Relaxed structures from a DFT study of an O vacancy near the interface of amorphous HfO2 on amorphous InGa3Zn2O8

They can include metastable forms and reference structures, such as a clean host or a free molecule. Learned potentials proposed many of the starting structures, and made any amorphous part.

A reaction's end (Ga30H2Hf40In10O159Zn20), relaxed in r2SCAN:
261
Lattice="11 0 0 0 11 0 0 0 25.96" pbc="T T T"
Ga 0.855 4.929 0.151
O 0.608 1.361 0.379
Ga 1.806 9.333 0.54
O 4.507 5.742 0.737
O 0.636 7.937 0.667
O 4.26 10.998 0.66
O 10.227 5.859 0.918
O 3.471 8.467 0.908
Zn 4.742 1.895 0.995
In 9.715 2.469 1.07
O 7.643 9.97 1.334
Zn 7.253 0.871 1.706
O 1.808 5.503 1.677
O 7.16 5.878 1.736
Zn 7.081 7.974 1.799
In 9.747 9.872 1.844
O 1.008 10.346 1.914
Ga 1.377 1.293 2.124
O 6.201 2.628 2.138
Zn 5.687 4.586 2.108
Ga 4.484 9.778 2.096
O 3.131 2.032 2.177
Ga 0.459 6.791 2.211
O 9.063 7.813 2.329
O 0.561 3.023 2.401
O 9.303 0.901 2.476
O 8.872 3.73 2.544
Ga 8.89 5.613 2.514
In 3.432 6.776 2.456
Zn 2.592 3.849 2.689
O 5.214 8.081 2.861
O 5.74 0.069 2.991
O 1.656 7.872 3.116
O 4.207 4.905 3.374
O 10.579 5.805 3.537
O 3.315 10.167 3.471
Zn 7.542 2.867 3.622
Zn 4.025 1.013 3.704
Ga 1.473 9.668 3.723
Ga 0.148 4.083 3.885
O 10.286 9.676 3.995
O 1.159 0.754 4.056
O 8.171 6.066 4.284
In 10.071 0.827 4.506
In 9.066 7.959 4.484
Ga 6.734 10.657 4.463
O 1.878 4.267 4.575
Ga 5.444 7.886 4.707
O 7.098 8.892 4.679
O 8.004 0.985 4.938
O 3.439 6.906 4.862
O 10.216 2.986 5.036
O 6.585 3.573 5.087
Ga 3.444 5.056 5.162
O 3.675 1.971 5.273
Ga 7.21 5.2 5.541
O 1.605 9.325 5.587
O 5.876 6.437 5.713
O 5.862 0.239 5.978
In 1.895 1.242 6.016
Ga 2.747 8.033 6.12
Zn 5.055 2.91 6.169
O 4.566 8.692 6.335
O 9.735 7.91 6.453
O 10.812 0.343 6.556
Zn 0.004 9.334 6.683
Ga 7.442 1.107 6.767
Ga 10.443 3.412 6.805
O 4.065 4.536 6.84
Ga 4.736 10.377 7.114
O 1.054 2.661 7.311
O 7.936 5.198 7.264
O 10.535 5.16 7.295
O 3.027 0.014 7.393
Zn 5.657 7.237 7.411
O 6.309 2.331 7.569
O 9.089 2.327 7.574
Ga 9.12 6.623 7.616
O 2.04 7.441 7.712
O 8.315 10.764 7.783
Ga 9.926 0.648 8.209
O 7.406 7.653 8.228
Zn 0.932 5.893 8.277
O 5.78 10.405 8.612
In 7.691 3.614 8.671
O 0.395 9.83 8.659
Ga 4.206 4.672 8.774
O 4.552 6.664 8.886
Ga 7.45 9.426 8.856
Ga 2.199 10.342 8.902
Zn 1.773 2.666 9.016
O 3.773 2.872 9.145
Zn 5.468 1.538 9.175
O 10.207 6.914 9.207
Ga 2.858 7.399 9.447
O 6.013 4.629 9.583
O 2.376 5.472 9.594
O 3.468 9.186 9.579
O 1.953 0.786 9.969
O 9.918 1.018 10.043
Ga 10.725 8.701 10.013
O 7.184 2.05 10.082
O 8.952 9.342 10.13
In 6.333 6.65 10.188
O 8.873 4.169 10.438
O 6.435 8.842 10.486
O 1.346 7.848 10.598
Ga 9.566 5.88 10.674
Ga 4.874 9.896 10.679
O 4.845 0.718 10.781
O 1.144 3.154 10.76
Ga 8.313 0.934 11.015
Zn 0.498 0.459 11.146
In 3.319 2.011 11.204
O 8.159 6.867 11.184
Ga 1.856 4.82 11.41
Zn 7.227 3.474 11.543
O 3.556 4.041 11.683
O 10.988 5.339 11.684
Ga 7.965 8.81 11.69
O 5.093 6.703 11.873
O 0.101 9.62 11.857
In 10.278 3.153 12.012
O 7.705 10.685 12.219
O 4.535 9.386 12.398
O 8.358 2.11 12.5
Ga 4.746 5.079 12.525
Ga 1.156 8.059 12.494
O 10.99 1.303 12.825
O 2.125 6.342 12.816
O 2.821 0.95 12.925
O 6.25 4.138 12.97
Zn 5.709 8.074 13.203
O 1.301 3.741 13.328
O 10.606 7.43 13.406
O 7.613 8.251 13.386
Zn 10.397 10.414 13.476
Zn 3.476 10.24 13.642
O 9.722 4.211 13.802
Hf 0.261 5.54 13.865
Hf 7.435 0.806 14.092
Hf 1.573 1.959 14.094
O 2.127 8.636 14.064
O 4.313 5.255 14.374
Zn 8.94 7.473 14.543
O 5.751 2.032 14.698
Hf 3.199 6.94 14.71
O 8.947 10.679 14.742
Hf 5.756 4.027 15.038
O 4.938 7.96 14.981
O 0.558 10.802 15.061
O 8.49 2.139 15.34
O 6.149 10.622 15.287
O 1.674 5.686 15.359
O 3.049 2.453 15.488
O 3.334 10.587 15.541
O 7.343 5.074 15.587
O 10.085 5.968 15.61
O 0.411 2.205 15.752
Hf 9.151 4.097 15.799
Hf 9.962 0.852 16.116
Hf 4.626 1.007 16.11
O 7.968 7.899 16.167
Hf 1.595 9.47 16.162
Hf 6.184 8.867 16.448
O 2.719 7.676 16.604
O 0.014 8.123 16.703
O 5.429 3.926 17.023
O 10.971 4.128 17.048
Hf 1.846 3.003 17.137
Hf 0.7 6.222 17.073
O 5.491 7.173 17.549
O 10.152 10.386 17.511
O 5.959 1.189 17.626
O 8.454 4.267 17.708
Hf 6.867 5.625 17.799
Hf 9.159 8.499 17.753
O 9.526 1.825 17.899
O 3.515 1.886 17.886
O 7.523 9.711 17.921
O 2.213 10.084 17.904
O 2.202 4.836 18.001
O 4.979 9.688 17.979
Hf 3.695 8.078 18.449
O 1.065 1.797 18.542
O 8.253 6.844 18.681
Hf 5.295 2.833 18.802
Hf 10.07 3.639 18.892
O 10.769 5.765 18.901
O 1.665 7.508 18.982
Hf 6.423 10.93 19.244
Hf 10.075 0.41 19.272
Hf 2.675 0.519 19.313
O 6.087 4.766 19.418
O 10.15 8.435 19.556
O 3.845 6.444 19.678
O 6.931 2.083 19.806
Hf 1.794 5.617 19.896
O 4.628 0.923 20.002
O 3.26 9.383 20.142
O 0.807 10.786 20.124
O 8.858 4.512 20.244
O 8.382 10.786 20.164
O 0.736 3.904 20.314
O 4.194 3.435 20.425
Hf 9.479 6.486 20.442
O 9.865 2.081 20.479
Hf 0.987 8.783 20.535
O 6.165 9.749 20.974
O 2.346 1.615 21.147
Hf 4.778 5.31 21.166
Hf 7.632 3.25 21.294
O 0.426 6.779 21.277
O 8.073 7.679 21.319
Hf 0.546 2.322 21.564
O 2.677 5.553 21.738
Hf 8.13 9.592 21.84
Hf 4.401 9.046 21.893
O 10.429 9.506 21.908
Hf 4.205 2.007 21.999
O 6.659 4.902 21.985
O 5.29 7.165 22.021
O 2.248 8.435 22.226
O 9.136 5.696 22.436
O 6.227 2.13 22.502
O 4.219 10.967 22.535
O 4.257 3.967 22.895
O 8.682 2.84 22.975
Hf 1.698 6.692 23.028
Hf 7.264 6.677 22.964
O 0.455 3.528 23.137
O 0.374 0.957 23.259
O 7.112 8.716 23.483
O 8.703 10.721 23.508
H 9.614 8.246 23.646
Hf 10.675 10.11 23.754
Hf 9.594 4.428 23.919
O 3.139 1.723 24.03
O 4.264 8.926 24.037
H 0.566 8.304 24.183
Hf 7.088 2.181 24.414
O 0.293 5.917 24.436
O 3.134 6.356 24.387
O 5.803 5.936 24.473
Hf 3.893 10.864 24.564
O 6.064 0.287 24.692
Hf 1.24 2.212 24.665
O 8.477 6.383 24.739
Hf 4.149 4.475 24.781
O 1.886 10.278 24.933
O 8.024 3.847 25.159
Hf 7.501 9.965 25.155
Hf 10.141 7.435 25.307
O 5.403 2.98 25.401
O 2.306 3.879 25.437
Hf 4.662 7.451 25.362
O 10.681 3.556 25.526
O 9.678 9.481 25.633
O 8.202 1.229 25.873
Zn 7.169 5.42 25.853
O 6.339 8.347 25.951

A reaction's end (Ga30Hf40In10O159Zn20), relaxed in r2SCAN:
259
Lattice="11 0 0 0 11 0 0 0 25.96" pbc="T T T"
Ga 0.912 4.991 0.116
O 0.659 1.341 0.277
Ga 1.775 9.246 0.487
O 4.209 0.018 0.61
O 4.457 5.809 0.615
O 0.67 7.795 0.613
O 3.477 8.486 0.816
Zn 4.805 1.903 1.018
In 9.735 2.516 1.048
O 10.261 5.657 1.034
O 7.687 9.979 1.278
Zn 7.303 0.857 1.706
O 1.851 5.456 1.677
O 7.118 5.755 1.802
O 9.045 7.74 1.792
Zn 7.008 7.915 1.764
In 9.748 9.912 1.808
O 0.99 10.301 1.832
Ga 4.471 9.767 2.032
Ga 1.396 1.258 2.069
O 3.149 2.013 2.135
O 6.325 2.514 2.163
Ga 0.585 6.723 2.302
O 0.569 2.981 2.357
In 3.535 6.707 2.383
O 9.335 0.93 2.452
O 8.96 3.709 2.631
Ga 8.885 5.568 2.554
Zn 2.602 3.794 2.705
Zn 5.946 4.377 2.718
O 5.22 8.06 2.811
O 5.733 0.008 2.929
O 1.778 7.878 3.033
O 4.194 4.87 3.377
O 3.327 10.159 3.421
O 10.585 5.84 3.582
Zn 4.05 0.988 3.676
Zn 7.783 2.661 3.749
Ga 1.525 9.649 3.686
Ga 0.098 4.038 3.847
O 10.239 9.575 3.877
O 1.175 0.693 3.999
O 8.167 6.17 4.229
Ga 6.718 10.648 4.423
In 10.111 0.757 4.532
O 1.835 4.243 4.539
In 9.066 7.993 4.592
O 7.097 8.881 4.607
Ga 5.413 7.894 4.686
O 6.52 3.734 4.777
O 8.013 0.981 4.921
O 3.434 6.882 4.862
O 10.183 2.96 5.034
O 3.704 2.005 5.206
Ga 3.388 5.039 5.166
Ga 7.231 5.248 5.506
O 1.573 9.261 5.534
O 5.901 6.47 5.699
O 5.869 0.223 5.95
In 1.927 1.274 5.992
Zn 5.103 2.95 6.081
Ga 2.74 8.012 6.122
O 4.555 8.692 6.319
O 9.741 7.94 6.534
O 10.849 0.334 6.552
Ga 7.444 1.048 6.788
Ga 10.457 3.412 6.807
O 4.084 4.529 6.817
Zn 0.063 9.325 6.752
Ga 4.732 10.375 7.102
O 7.937 5.18 7.213
O 1.097 2.707 7.284
O 10.524 5.169 7.296
O 3.019 0.013 7.375
Zn 5.645 7.244 7.405
O 6.341 2.368 7.479
O 9.126 2.317 7.596
Ga 9.117 6.61 7.646
O 2.013 7.475 7.727
O 8.352 10.741 7.79
Ga 9.958 0.643 8.236
Zn 0.922 5.9 8.283
O 7.393 7.635 8.255
O 5.806 10.446 8.579
In 7.711 3.612 8.654
O 0.388 9.873 8.697
Ga 4.216 4.664 8.758
O 4.542 6.653 8.88
Ga 7.449 9.423 8.864
Ga 2.211 10.363 8.912
Zn 1.761 2.662 9.017
Zn 5.46 1.541 9.126
O 3.78 2.864 9.137
O 10.202 6.918 9.236
Ga 2.853 7.41 9.455
O 6.024 4.62 9.595
O 2.36 5.484 9.598
O 3.484 9.197 9.58
O 1.965 0.796 10
O 7.169 2.042 10.044
Ga 10.716 8.712 10.031
O 9.907 1.038 10.09
In 6.328 6.654 10.179
O 8.94 9.35 10.158
O 8.857 4.171 10.46
O 6.416 8.855 10.492
O 1.349 7.883 10.612
Ga 9.544 5.89 10.687
Ga 4.862 9.904 10.707
O 4.871 0.724 10.778
O 1.118 3.159 10.762
Ga 8.272 0.923 11.008
Zn 0.495 0.481 11.173
In 3.35 2.019 11.193
O 8.138 6.872 11.218
Ga 1.838 4.829 11.389
Zn 7.171 3.475 11.506
O 3.539 4.056 11.671
O 10.98 5.356 11.687
Ga 7.942 8.808 11.705
O 5.092 6.722 11.876
O 0.098 9.649 11.882
In 10.24 3.137 11.971
O 7.666 10.688 12.233
O 4.504 9.401 12.426
O 8.308 2.109 12.499
Ga 4.73 5.096 12.505
Ga 1.149 8.093 12.503
O 2.113 6.385 12.822
O 0.004 1.331 12.882
O 2.857 1.01 12.96
O 6.208 4.116 12.97
Zn 5.684 8.084 13.217
O 1.33 3.801 13.331
O 10.591 7.462 13.419
O 7.584 8.273 13.412
Zn 10.357 10.422 13.484
Zn 3.447 10.268 13.661
O 9.728 4.193 13.789
Hf 0.238 5.562 13.833
Hf 7.409 0.823 14.076
Hf 1.599 2.042 14.08
O 2.113 8.663 14.096
O 4.276 5.271 14.357
Zn 8.929 7.525 14.553
O 5.73 2.028 14.706
Hf 3.174 6.953 14.704
O 8.889 10.686 14.754
Hf 5.686 4.023 15.022
O 4.915 7.974 15.004
O 0.439 10.681 15.116
O 8.494 2.151 15.335
O 1.639 5.714 15.332
O 6.102 10.629 15.312
O 3.071 2.521 15.526
O 7.276 5.087 15.563
O 10.042 5.981 15.59
O 3.27 10.633 15.566
Hf 9.081 4.121 15.746
O 0.49 2.088 15.789
Hf 9.937 0.832 16.121
Hf 4.608 1.012 16.121
O 7.958 7.925 16.198
Hf 1.574 9.455 16.177
Hf 6.166 8.879 16.458
O 2.691 7.667 16.622
O 10.974 8.118 16.759
O 5.408 3.917 17.024
O 10.929 4.087 16.997
Hf 0.633 6.198 17.022
Hf 1.829 2.95 17.167
O 5.944 1.177 17.642
O 5.454 7.186 17.552
O 10.095 10.393 17.564
O 8.407 4.285 17.678
Hf 6.824 5.645 17.78
Hf 9.138 8.504 17.804
O 9.511 1.837 17.904
O 3.485 1.861 17.928
O 2.201 10.056 17.944
O 2.165 4.83 17.953
O 4.954 9.692 18.021
O 7.489 9.705 17.966
Hf 3.659 8.101 18.445
O 1.031 1.697 18.59
O 8.216 6.848 18.69
Hf 5.29 2.827 18.789
Hf 10 3.663 18.842
O 10.716 5.79 18.846
O 1.642 7.542 19.032
Hf 10.112 0.451 19.287
Hf 6.417 10.938 19.264
Hf 2.646 0.475 19.367
O 6.044 4.783 19.395
O 3.827 6.46 19.682
O 10.106 8.456 19.668
O 6.928 2.074 19.798
Hf 1.791 5.631 19.825
O 4.615 0.895 20.025
O 0.712 3.92 20.188
O 8.821 4.525 20.233
O 3.2 9.378 20.205
O 8.415 10.797 20.196
O 0.755 10.727 20.261
O 4.217 3.403 20.423
Hf 9.45 6.483 20.435
O 9.835 2.13 20.506
Hf 0.973 8.722 20.623
O 6.167 9.749 21.034
Hf 4.778 5.28 21.135
O 2.324 1.661 21.165
O 0.41 6.684 21.246
Hf 7.666 3.208 21.297
O 8.03 7.666 21.303
Hf 0.552 2.464 21.529
O 2.662 5.398 21.659
Hf 8.102 9.581 21.826
Hf 4.362 9.008 21.898
Hf 4.223 1.989 21.989
O 6.662 4.862 21.954
O 5.301 7.144 22.03
O 2.234 8.239 22.272
O 10.491 9.232 22.284
O 9.127 5.729 22.44
O 6.259 2.096 22.491
O 4.159 10.948 22.511
O 4.287 3.936 22.895
Hf 7.244 6.629 22.94
O 8.699 2.897 23.014
Hf 1.669 6.461 22.98
O 0.513 3.729 23.083
O 0.326 1.127 23.232
O 8.676 10.806 23.449
O 7.295 8.654 23.53
Hf 10.674 10.354 23.838
O 3.132 1.699 24.045
Hf 9.586 4.501 23.965
O 4.262 8.933 23.992
O 3.17 6.324 24.271
Hf 7.131 2.158 24.403
O 5.845 5.902 24.453
O 0.21 6.08 24.535
Hf 3.871 10.845 24.548
O 6.022 0.27 24.643
Hf 1.275 2.32 24.639
Hf 4.21 4.472 24.786
O 8.464 6.318 24.752
O 1.716 10.094 24.798
Hf 7.487 9.995 25.14
O 8.089 3.796 25.259
Hf 4.656 7.436 25.311
O 5.465 2.976 25.394
O 2.34 3.936 25.398
O 9.694 9.339 25.427
O 10.735 3.584 25.489
O 8.251 1.142 25.79
Hf 9.84 7.294 25.841
Zn 7.04 5.267 25.929
O 6.317 8.371 25.921
